Relaxed surfaces of Co4Ga3Ge (P4/mmm)

Miller indices refer to the conventional cell with roughly a = 2.9 Å, c = 11.3 Å. A slab's termination, or an adsorbate's site, needn't be the most stable one. Unless it was free, the lattice is the bulk crystal's, which may come from another functional.

A (001) slab (8 Co, 6 Ga and 2 Ge atoms), relaxed in RPBE:
16
Lattice="4.1178 0 0 0 4.1178 0 0 0 25.7488" pbc="T T F"
Ge 2.059 0 7.292
Co 0 0 8.523
Co 2.059 2.059 8.523
Ga 0 2.059 9.849
Ga 2.059 0 10.023
Co 0 0 11.428
Co 2.059 2.059 11.428
Ga 0 2.059 12.843
Ga 2.059 0 12.906
Co 0 0 14.321
Co 2.059 2.059 14.321
Ga 0 2.059 15.725
Ga 2.059 0 15.9
Co 0 0 17.226
Co 2.059 2.059 17.226
Ge 0 2.059 18.456

A (001) slab with H added as an adsorbate (16 Co, 12 Ga, 4 Ge and 1 H atoms), relaxed in RPBE with the first 22 atoms held:
33
Lattice="4.1178 4.1178 0 -4.1178 4.1178 0 0 0 25.7488" pbc="T T F"
Ge -2.059 4.118 6.042
Ge 2.059 4.118 6.042
Co 0 0 7.273
Co -2.059 2.059 7.273
Co 2.059 2.059 7.273
Co 0 4.118 7.273
Ga 0 2.059 8.599
Ga 0 6.177 8.599
Ga -2.059 4.118 8.773
Ga 2.059 4.118 8.773
Co 0 0 10.178
Co -2.059 2.059 10.178
Co 2.059 2.059 10.178
Co 0 4.118 10.178
Ga 0 2.059 11.593
Ga 0 6.177 11.593
Ga -2.059 4.118 11.656
Ga 2.059 4.118 11.656
Co 0 0 13.071
Co -2.059 2.059 13.071
Co 2.059 2.059 13.071
Co 0 4.118 13.071
Ga 0.002 2.057 14.487
Ga -0.014 6.19 14.478
Ga -2.049 4.108 14.589
Ga 2.077 4.1 14.645
Co 0.013 4.133 15.948
Co 2.044 6.164 15.948
Co -4.065 4.136 16.028
Co -2.077 6.124 16.028
H -2.83 4.889 16.862
Ge 0.01 6.167 17.228
Ge -0.129 2.188 17.311

A (001) slab with H added as an adsorbate (16 Co, 12 Ga, 4 Ge and 1 H atoms), relaxed in RPBE with the first 22 atoms held:
33
Lattice="4.1178 4.1178 0 -4.1178 4.1178 0 0 0 25.7488" pbc="T T F"
Ge -2.059 4.118 6.042
Ge 2.059 4.118 6.042
Co 0 0 7.273
Co -2.059 2.059 7.273
Co 2.059 2.059 7.273
Co 0 4.118 7.273
Ga 0 2.059 8.599
Ga 0 6.177 8.599
Ga -2.059 4.118 8.773
Ga 2.059 4.118 8.773
Co 0 0 10.178
Co -2.059 2.059 10.178
Co 2.059 2.059 10.178
Co 0 4.118 10.178
Ga 0 2.059 11.593
Ga 0 6.177 11.593
Ga -2.059 4.118 11.656
Ga 2.059 4.118 11.656
Co 0 0 13.071
Co -2.059 2.059 13.071
Co 2.059 2.059 13.071
Co 0 4.118 13.071
Ga 0 2.059 14.488
Ga 0 6.177 14.49
Ga -2.059 4.118 14.666
Ga 2.059 4.118 14.666
Co 0 0.026 15.994
Co -2.033 2.059 15.994
Co 2.033 2.059 15.994
Co 0 4.092 15.994
Ge 0 6.177 17.184
Ge 0 2.059 17.348
H 0 2.059 18.915

A (001) slab with CO added as an adsorbate (1 C, 16 Co, 12 Ga, 4 Ge and 1 O atoms), relaxed in RPBE with the first 22 atoms held:
34
Lattice="4.1178 4.1178 0 -4.1178 4.1178 0 0 0 25.7488" pbc="T T F"
Ge -2.059 4.118 6.042
Ge 2.059 4.118 6.042
Co 0 0 7.273
Co -2.059 2.059 7.273
Co 2.059 2.059 7.273
Co 0 4.118 7.273
Ga 0 2.059 8.599
Ga 0 6.177 8.599
Ga -2.059 4.118 8.773
Ga 2.059 4.118 8.773
Co 0 0 10.178
Co -2.059 2.059 10.178
Co 2.059 2.059 10.178
Co 0 4.118 10.178
Ga 0 2.059 11.593
Ga 0 6.177 11.593
Ga -2.059 4.118 11.656
Ga 2.059 4.118 11.656
Co 0 0 13.071
Co -2.059 2.059 13.071
Co 2.059 2.059 13.071
Co 0 4.118 13.071
Ga 0.009 2.105 14.489
Ga 0.009 6.131 14.489
Ga -2.024 4.118 14.622
Ga 1.977 4.118 14.642
Co 4.092 4.118 15.829
Co -2.028 2.046 15.954
Co -2.028 6.189 15.954
Co -0.131 4.118 16.33
Ge 0.096 1.832 17.248
Ge 0.096 6.403 17.248
C -0.766 4.118 17.973
O -1.188 4.118 19.067

A (001) slab (16 Co, 12 Ga and 4 Ge atoms), relaxed in RPBE with the first 22 atoms held:
32
Lattice="4.1178 4.1178 0 -4.1178 4.1178 0 0 0 25.7488" pbc="T T F"
Ge -2.059 4.118 6.042
Ge 2.059 4.118 6.042
Co 0 0 7.273
Co -2.059 2.059 7.273
Co 2.059 2.059 7.273
Co 0 4.118 7.273
Ga 0 2.059 8.599
Ga 0 6.177 8.599
Ga -2.059 4.118 8.773
Ga 2.059 4.118 8.773
Co 0 0 10.178
Co -2.059 2.059 10.178
Co 2.059 2.059 10.178
Co 0 4.118 10.178
Ga 0 2.059 11.593
Ga 0 6.177 11.593
Ga -2.059 4.118 11.656
Ga 2.059 4.118 11.656
Co 0 0 13.071
Co -2.059 2.059 13.071
Co 2.059 2.059 13.071
Co 0 4.118 13.071
Ga 0 2.059 14.474
Ga 0 6.177 14.474
Ga -2.06 4.118 14.649
Ga 2.059 4.118 14.649
Co -0.001 0 15.978
Co 2.058 2.059 15.977
Co -0.001 4.118 15.976
Co 2.058 6.177 15.977
Ge -0.001 2.059 17.204
Ge -0.001 6.176 17.204
